Relaxed structures: amorphous Zn38Sn36Al26 oxide

A learned potential made each cell by melting and quenching, and DFT then relaxed it at 0 K.

A cell of the glass, with its volume free (Al10O58Sn14Zn15), relaxed in r2SCAN+rVV10:
97
Lattice="10.5118 0 0 0 10.5118 0 0 0 10.5118" pbc="T T T"
Al 8.181 4.197 0.026
O 6.129 6.742 0.006
O 9.787 0.154 0.07
O 3.099 5.818 0.219
Zn 4 3.988 0.273
O 9.547 3.116 0.435
O 0.78 8.227 0.796
O 0.439 5.449 0.914
Zn 4.227 0.266 1.063
O 2.39 0.595 1.194
Sn 5.341 8.033 1.24
O 7.175 1.81 1.313
Sn 9.127 1.393 1.528
O 7.453 4.627 1.609
Sn 2.001 6.619 1.676
O 8.885 7.332 1.675
O 4.652 3.573 1.987
O 3.574 7.761 2.184
O 5.589 9.959 2.226
Zn 0.189 4.15 2.374
O 0.234 2.11 2.513
Al 1.628 1.03 2.652
Sn 6.435 3.167 2.71
Sn 9.951 8.616 2.823
O 6.122 7.209 2.921
O 8.955 10.377 2.907
Sn 7.873 6.199 2.99
O 2.025 5.057 3.08
O 1.109 9.888 3.226
O 0.758 7.207 3.339
Zn 3.496 3.775 3.539
O 8.102 2.523 3.617
O 9.475 5.008 3.638
Al 5.452 0.114 3.85
O 2.441 2.046 3.854
O 5.411 1.896 4.003
Zn 4.507 7.666 3.998
O 6.869 4.908 4.302
O 8.662 7.772 4.266
O 4.006 9.848 4.435
Zn 8.504 0.829 4.59
Al 1.487 6.047 4.598
O 2.782 7.29 4.798
Sn 2.187 9.233 4.804
Sn 8.526 3.937 5.107
O 4.219 4.66 5.089
O 6.762 0.015 5.168
Sn 1.167 2.283 5.365
O 9.703 2.284 5.524
O 1.165 4.372 5.464
O 0.981 0.241 5.671
Zn 5.609 5.821 5.682
Zn 5.88 1.846 5.939
O 5.18 7.787 5.864
Zn 9.278 7.167 5.994
O 0.749 6.845 6.221
Zn 6.785 8.873 6.19
O 9.138 5.257 6.496
O 7.343 3.04 6.591
Zn 3.454 3.939 6.618
O 2.354 9.05 6.801
O 2.434 2.251 6.851
O 8.239 8.211 7.274
Al 4.16 8.557 7.267
O 4.953 2.684 7.443
Sn 0.458 5.013 7.361
O 6.524 5.602 7.407
Al 0.921 10.434 7.444
O 9.7 0.637 7.633
Zn 8.88 2.386 7.662
Al 1.468 7.696 7.725
O 4.408 10.377 7.662
O 2.408 4.933 7.857
Al 6.113 3.972 8.054
O 5.797 8.443 8.184
O 10.399 3.377 8.278
O 3.21 7.383 8.269
O 0.307 8.966 8.265
Sn 3.425 1.611 8.513
O 0.557 6.504 8.782
Sn 7.093 6.984 8.79
Sn 8.949 9.764 8.808
O 1.831 0.449 8.857
O 7.148 0.132 8.994
Al 3.427 5.797 9.013
O 4.812 4.684 9.098
Al 5.471 10.003 9.056
O 7.281 3.353 9.264
O 8.551 5.638 9.619
O 8.46 8.189 9.848
O 4.856 1.167 9.894
O 2.634 2.904 9.901
Zn 6.673 1.718 9.998
Zn 0.776 3.123 9.965
Sn 9.935 6.89 10.421
O 4.586 9.221 10.377
Zn 1.254 10.051 10.505

A cell of the glass, with its volume free (Al10O58Sn14Zn15), relaxed in r2SCAN+rVV10:
97
Lattice="10.4978 0 0 0 10.4978 0 0 0 10.4978" pbc="T T T"
Al 7.536 4.683 0.032
O 6.147 8.748 0.023
Al 5.923 2.463 0.435
Al 9.466 0.126 0.48
O 4.123 2.681 0.6
Zn 0.026 4.436 0.554
O 9.263 8.93 0.635
O 10.494 6.417 0.723
O 4.522 6.832 0.783
O 5.979 4.299 0.882
Sn 4.019 4.806 0.862
O 7.467 6.351 0.961
Zn 3.199 1.099 1.148
O 8.654 4.046 1.386
Al 6.101 7.451 1.378
Zn 5.96 10.329 1.439
O 1.677 9.294 1.605
O 6.671 1.688 1.898
O 9.423 0.793 2.109
O 1.083 4.482 2.227
O 4.14 10.141 2.221
O 1.719 1.65 2.4
Zn 8.641 8.484 2.375
O 6.771 8.828 2.456
Al 7.556 5.493 2.647
Sn 0.551 6.401 2.6
Sn 8.313 2.463 2.819
O 3.914 4.536 2.836
O 2.447 7.031 2.802
Al 3.027 8.761 2.837
Sn 0.666 0.012 2.964
O 6.033 6.418 3.118
Al 1.227 3.109 3.276
O 8.858 6.585 3.251
O 10.253 8.721 3.479
O 7.245 4.014 3.582
Zn 5.427 3.529 3.723
O 10.006 3.047 3.843
Zn 4.322 0.294 4.037
Sn 3.987 6.15 4.017
O 4.271 8.102 4.026
O 2.314 9.888 4.143
Zn 6.259 8.221 4.246
O 4.663 2.035 4.6
O 0.504 6.238 4.613
O 8.057 1.477 4.663
O 2.146 3.389 4.741
O 0.283 0.772 4.797
Sn 9.549 7.533 5.058
O 5.441 9.9 5.344
O 4.679 4.666 5.388
O 7.882 8.629 5.393
Zn 7.186 0.112 5.657
Sn 9.621 2.195 5.723
Zn 1.44 4.946 5.666
O 2.835 6.384 5.961
Sn 1.495 10.31 6.047
Sn 3.539 2.77 6.066
O 0.337 8.56 6.405
O 8.803 6.301 6.502
O 5.502 7.294 6.472
O 0.225 3.687 6.561
Al 4.686 8.893 6.553
O 2.928 9.043 6.754
O 2.587 1.204 6.912
O 8.295 3.338 6.932
Zn 7.327 7.419 7.092
O 10.292 0.74 7.248
Sn 4.453 5.659 7.2
O 7.185 0.864 7.441
O 2.941 4.16 7.5
Sn 1.845 7.516 7.543
O 4.784 2.21 7.585
Sn 9.482 4.837 7.689
Sn 6.624 2.818 7.869
O 0.817 5.84 7.996
Zn 9.789 9.453 8.042
O 5.99 4.791 8.06
O 5.175 9.488 8.128
O 3.531 6.949 8.527
O 8.147 8.539 8.454
Zn 4.051 0.675 8.58
Al 1.745 4.469 8.758
Zn 10.304 1.716 8.934
O 0.933 8.651 8.983
Sn 6.912 10.089 9.052
O 0.213 3.59 9.233
O 8.554 5.516 9.293
O 8.582 0.64 9.615
O 7.228 3.051 9.739
Zn 4.345 8.306 9.761
O 3.202 10.102 9.988
O 5.699 0.885 10.055
Zn 8.996 7.252 10.225
O 2.427 4.843 10.269
Al 1.564 9.611 10.331
O 0.572 0.563 10.354

A cell of the glass, with its volume free (Al10O58Sn14Zn15), relaxed in r2SCAN+rVV10:
97
Lattice="10.5768 0 0 0 10.5768 0 0 0 10.5768" pbc="T T T"
O 5.658 2.871 0.048
Al 2.82 5.748 0.004
Al 4.243 1.702 0.141
O 5.401 0.339 0.376
O 7.884 10.047 0.632
O 6.882 5.199 0.788
O 2.04 7.129 0.804
O 5.815 8.121 0.781
O 1.934 4.707 1.092
Al 1.416 3.042 1.158
O 2.976 2.152 1.284
O 8.455 2.116 1.351
O 9.868 5.272 1.398
Al 5.66 6.497 1.411
Sn 9.434 9.224 1.563
Sn 6.946 3.295 1.715
Al 0.826 6.108 1.721
Sn 6.294 9.811 1.901
O 10.545 0.136 2.323
O 10.51 7.73 2.285
O 4.156 6.391 2.482
Al 9.628 1.636 2.592
O 0.356 2.817 2.566
O 5.22 3.603 2.633
Zn 3.391 8.048 2.933
O 7.822 8.779 2.865
O 4.627 9.494 2.965
Zn 3.529 2.617 3.132
O 6.545 6.334 3.091
O 6.191 0.909 3.211
Zn 9.677 4.356 3.21
O 1.372 5.938 3.414
Zn 1.483 0.057 3.547
O 7.786 3.578 3.568
Sn 4.946 5.153 3.846
O 3.107 0.94 3.928
O 8.903 1.114 4.102
O 2.001 8.726 4.121
Al 4.743 0.313 4.215
Sn 7.829 7.322 4.27
O 3.404 4.072 4.422
O 9.352 5.982 4.405
Sn 0.455 7.411 4.36
Sn 7.201 1.982 4.791
O 9.503 8.592 4.816
Zn 1.78 4.741 4.944
O 0.115 3.752 5.188
O 5.192 1.923 5.324
O 0.692 0.276 5.367
O 5.722 5.519 5.575
O 4.944 9.76 5.579
Zn 3.044 9.282 5.793
Sn 9.31 10.363 5.776
O 7.364 0.215 5.896
O 6.917 7.934 5.927
O 0.721 6.31 6.143
Al 9.914 5.116 6.202
Sn 0.832 2.049 6.338
O 7.487 3.302 6.388
O 3.334 7.481 6.399
Zn 5.138 7.21 6.529
O 9.467 1.651 6.599
O 3.067 0.443 6.786
O 8.338 5.754 6.795
O 2.41 3.121 6.947
Al 6.676 4.83 6.858
Al 6.081 10.105 6.88
Sn 4.303 2.143 7.198
O 9.018 9.127 7.417
Zn 2.027 6.831 7.616
O 10.288 4.027 7.69
O 5.288 3.841 7.788
Sn 7.768 7.516 7.806
O 5.726 0.882 7.985
Sn 8.676 2.861 7.988
O 6.198 6.155 8.124
O 0.717 0.947 8.18
O 6.186 8.87 8.203
O 1.52 8.651 8.383
Sn 2.388 0.025 8.569
Zn 1.416 3.733 8.76
Zn 10.199 8.679 8.819
O 2.224 5.482 8.964
O 3.444 1.791 9.137
O 8.531 1.337 9.176
O 7.823 4.238 9.168
O 8.936 7.213 9.419
Sn 5.852 4.628 9.565
Zn 6.876 0.764 9.751
Zn 5.106 9.039 9.81
Zn 10.271 1.045 9.932
O 3.301 9.716 10.085
O 0.643 2.695 10.225
Zn 8.803 5.538 10.438
Zn 1.719 8.7 10.503
O 0.011 9.683 10.476
O 4.567 5.8 10.559

A cell of the glass, with its volume free (Al10O60Sn15Zn15), relaxed in r2SCAN+rVV10:
100
Lattice="10.5485 0 0 0 10.5485 0 0 0 10.5485" pbc="T T T"
O 3.906 5.433 0.013
Zn 0.294 4.581 0.099
O 9.452 3.015 0.167
Sn 0.799 9.862 0.16
Al 6.131 0.549 0.257
O 4.457 0.125 0.493
O 1.093 6.353 0.526
O 9.428 0.183 0.624
O 4.256 2.897 0.613
O 8.405 7.68 0.584
O 4.775 7.644 0.655
O 2.524 8.852 0.713
Zn 2.955 1.451 0.864
O 6.735 5.459 0.956
Al 4.208 9.149 1.378
O 1.348 0.632 1.561
O 0.958 3.405 1.557
Sn 10.222 1.847 1.664
O 6.958 0.165 1.804
O 0.06 8.721 1.764
Sn 8.477 9.254 1.899
Al 7.846 6.44 1.998
Al 0.61 7.061 2.043
Sn 4.506 3.892 2.335
O 9.676 6.293 2.505
O 2.763 5.021 2.667
O 8.681 2.101 2.95
O 7.241 7.909 2.871
O 3.347 2.29 2.986
Al 7.075 1.378 3.101
O 6.097 2.862 3.115
O 4.52 9.435 3.066
Sn 1.69 3.407 3.412
O 7.79 5.219 3.434
O 1.697 7.338 3.376
Zn 0.704 9.322 3.591
Zn 3.568 0.482 3.733
O 0.534 1.794 3.671
O 9.3 9.775 3.694
O 4.974 5.21 3.82
Al 9.402 5.51 4.055
O 10.487 4.145 4.247
Zn 5.883 8.476 4.207
Sn 3.076 6.251 4.378
O 6.919 0.416 4.543
Al 9.611 2.503 4.464
O 2.101 10.041 4.564
Sn 6.611 4.258 4.705
O 2.55 4.13 5.156
O 8.227 3.168 5.418
O 4.302 7.574 5.366
O 4.105 0.994 5.552
O 9.576 6.149 5.64
Sn 8.509 10.107 5.578
O 9.729 1.246 5.746
Zn 3.503 9.377 5.897
Zn 0.97 0.29 5.956
O 7.055 8.664 5.978
O 5.601 3.101 6.059
O 1.907 6.576 6.099
Zn 5.916 0.973 6.221
Zn 0.767 5.002 6.167
O 6.662 5.665 6.152
O 10.173 9.13 6.256
Sn 3.612 2.814 6.382
Zn 8.068 6.999 6.387
O 1.865 1.875 6.787
Al 8.754 2.27 7.033
O 7.609 0.744 7.143
O 10.418 3.591 7.175
Zn 3.966 6.616 7.276
O 2.074 9.652 7.255
Sn 0.907 8.018 7.437
Zn 6.181 4.427 7.506
O 3.863 4.627 7.52
O 4.863 9.823 7.458
Zn 9.278 5.015 7.857
O 7.944 3.551 8.103
Sn 6.398 8.764 8.124
O 10.418 6.514 8.21
O 4.095 2.086 8.311
O 8.087 7.714 8.261
Zn 3.362 0.203 8.373
O 9.731 1.377 8.37
Sn 0.895 2.303 8.454
O 2.61 7.369 8.508
O 5.424 7.082 8.682
Zn 8.347 0.691 9.423
Sn 3.861 3.78 9.385
O 5.883 4.542 9.395
O 0.007 8.669 9.364
O 1.785 3.758 9.453
Al 9.277 7.272 9.534
O 1.828 0.778 9.573
O 6.878 9.942 9.688
O 9.015 5.432 9.9
Sn 7.682 3.858 10.165
O 6.938 2 10.305
Al 5.571 6.218 10.295
Sn 2.819 7.07 10.401

A cell of the glass, with its volume free (Al12O61Sn14Zn15), relaxed in r2SCAN+rVV10:
102
Lattice="10.7933 0 0 0 10.7933 0 0 0 10.7933" pbc="T T T"
Zn 7.4 10.543 0.021
Zn 9.243 1.924 0.16
Zn 10.086 8.981 0.347
Zn 4.982 6.043 0.402
O 3.654 8.443 0.476
O 8.139 3.549 0.751
O 1.126 4.577 0.751
Al 5.255 9.063 0.81
O 5.588 10.758 1.035
O 3.479 3.093 1.273
Sn 10.407 5.855 1.411
O 8.486 9.514 1.403
O 1.664 10.245 1.547
O 0.935 1.842 1.649
Zn 2.166 8.384 1.722
O 8.362 1.269 1.818
Al 1.785 3.351 1.774
O 0.253 7.747 1.85
O 4.37 5.773 2.172
O 5.853 8.115 2.234
Al 7.644 2.832 2.262
Zn 7.783 7.862 2.256
O 5.879 2.768 2.442
O 8.664 6.202 2.378
Zn 5.418 0.915 2.57
Al 1.014 0.524 2.844
Al 8.671 10.636 2.865
Sn 4.332 3.929 3.003
O 10.575 4.894 3.164
O 2.301 3.942 3.345
O 10.38 10.448 3.306
O 3.213 8.282 3.487
Zn 10.362 8.548 3.537
O 8.182 3.577 3.709
Sn 4.873 7.129 3.656
O 8.131 9.07 3.861
Al 8.865 5.186 3.974
O 2.26 0.405 4.124
O 5.14 0.194 4.343
O 7.932 0.773 4.303
O 0.282 2.171 4.501
O 5.06 5.321 4.527
Sn 0.827 4.231 4.749
O 4.293 2.842 4.774
O 7.773 6.288 4.883
Sn 3.481 9.728 4.937
Zn 9.017 2.313 5.035
O 10.499 7.403 4.997
Sn 6.985 10.048 5.209
O 5.221 8.516 5.271
O 9.78 4.503 5.527
O 1.76 5.799 5.62
Al 5.059 1.466 5.727
Sn 1.643 1.423 5.832
Al 5.081 4.12 5.796
O 1.914 9.041 5.918
Sn 8.811 7.349 6.164
Al 1.177 7.427 6.15
O 6.153 2.858 6.325
O 1.87 3.331 6.344
O 3.507 0.676 6.42
O 6.199 0.393 6.717
O 7.721 8.934 6.696
O 8.84 2.19 7.037
O 0.486 0.651 7.202
O 4.317 4.733 7.209
Zn 9.115 4.215 7.369
O 10.666 8.053 7.369
Zn 5.775 8.481 7.402
Sn 2.362 4.986 7.525
Zn 0.906 9.665 7.642
O 8.96 6.12 7.696
O 2.257 7.015 7.654
Sn 7.004 2.019 7.996
O 6.579 6.983 8.193
O 4.234 9.136 8.222
O 0.446 4.929 8.266
Zn 3.932 0.191 8.517
Zn 9.899 1.219 8.455
Zn 5.406 5.567 8.547
O 7.573 3.888 8.691
O 5.131 1.812 8.779
Sn 10.402 6.764 8.956
O 1.94 9.843 9.237
O 2.461 3.851 9.266
Sn 2.914 8.006 9.364
O 8.014 1.029 9.461
O 3.958 6.322 9.618
Al 7.339 7.506 9.701
O 0.032 2.424 9.85
O 9.035 7.951 9.836
Al 0.651 4.088 9.863
O 3.063 1.184 10.064
Sn 4.036 2.908 10.096
O 1.08 7.394 10.161
O 5.501 4.205 10.313
Al 7.33 4.473 10.341
O 9.883 5.275 10.341
O 6.411 8.857 10.298
O 10.285 10.735 10.286
Sn 1.334 0.5 10.645
O 6.991 6.157 10.769

A cell of the glass, with its volume free (Al10O61Sn15Zn16), relaxed in r2SCAN+rVV10:
102
Lattice="10.7298 0 0 0 10.7298 0 0 0 10.7298" pbc="T T T"
O 5.459 7.767 0.067
O 9.492 3.112 0.15
Sn 2.712 1.051 0.547
Zn 2.58 5.795 0.514
Al 9.904 1.574 0.814
Sn 10.061 7.805 0.83
O 4.356 4.816 0.86
Al 8.177 10.135 0.917
O 3.047 9.874 1.079
O 1.311 4.558 1.363
O 0.832 1.559 1.486
O 5.748 2.261 1.512
Sn 5.312 6.43 1.647
O 3.375 7.092 1.809
O 8.646 1.07 1.913
O 0.922 8.398 2.009
O 6.633 10.142 1.998
O 3.343 1.978 2.234
Al 4.46 3.508 2.213
O 9.514 6.404 2.199
O 9.177 9.191 2.156
Al 2.741 8.745 2.426
Sn 6.934 1.314 2.831
Sn 1.626 2.963 2.773
Zn 0.374 5.588 2.809
O 6.617 7.307 2.786
O 5.604 4.629 3.073
O 3.137 4.132 3.313
Sn 10.685 9.591 3.397
O 4.287 8.879 3.459
Zn 8.304 6.57 3.628
O 0.035 3.753 3.691
Sn 6.264 9.035 3.758
O 1.634 6.553 3.942
O 1.929 9.819 3.874
O 7.493 2.81 4.008
Zn 3.361 5.738 4.243
O 10.21 0.615 4.286
Zn 9.37 2.404 4.385
O 6.734 0.138 4.452
Al 6.21 4.012 4.722
O 1.853 2.198 4.925
O 7.365 5.47 4.917
O 7.846 8.203 4.871
O 4.931 2.615 5.053
O 10.595 8.634 5.19
Zn 3.425 9.18 5.187
Zn 0.992 0.436 5.454
Zn 0.805 3.816 5.61
O 9.769 6.16 5.593
Al 3.414 2.045 5.675
O 4.629 5.634 5.66
Zn 5.755 0.905 5.803
Sn 1.001 6.951 5.765
Zn 6.207 6.799 5.9
O 5.43 8.706 5.861
O 3.748 0.279 6.035
O 9.755 3.275 6.156
O 1.89 5.173 6.409
O 2.775 7.73 6.394
O 6.747 3.804 6.504
Sn 9.1 8.025 6.464
Sn 8.471 4.857 6.597
O 1.204 10.498 7.223
Sn 3.526 6.045 7.394
O 3.114 2.208 7.478
O 7.806 6.816 7.513
O 0.126 7.399 7.543
O 6.191 1.028 7.617
Al 5.154 8.681 7.581
Zn 5.755 2.977 7.81
O 9.104 9.504 7.814
Sn 3.009 0.259 8.047
O 5.236 6.965 8.047
Zn 10.103 2.929 8.147
O 9.431 1.172 8.329
O 4.108 4.344 8.355
Sn 7.707 0.115 8.479
O 8.906 4.437 8.472
O 6.568 9.147 8.512
O 3.8 9.273 8.505
Al 2.672 3.32 8.831
O 0.99 3.68 8.815
Sn 10.716 10.351 8.916
Al 0.836 7.128 9.109
O 2.44 6.386 9.201
Sn 6.983 7.364 9.469
O 1.684 0.61 9.563
O 6.304 2.957 9.676
Zn 5.22 4.585 9.919
O 0.514 8.68 9.895
O 4.429 0.583 10.077
Zn 8.002 4.022 10.121
O 10.621 6.278 10.337
O 7.186 0.41 10.392
O 3.142 2.819 10.405
Zn 0.191 4.352 10.489
O 6.858 5.605 10.462
Zn 4.374 9.3 10.516
Al 5.821 1.537 10.592
O 8.31 8.43 10.625
O 9.752 0.022 10.689
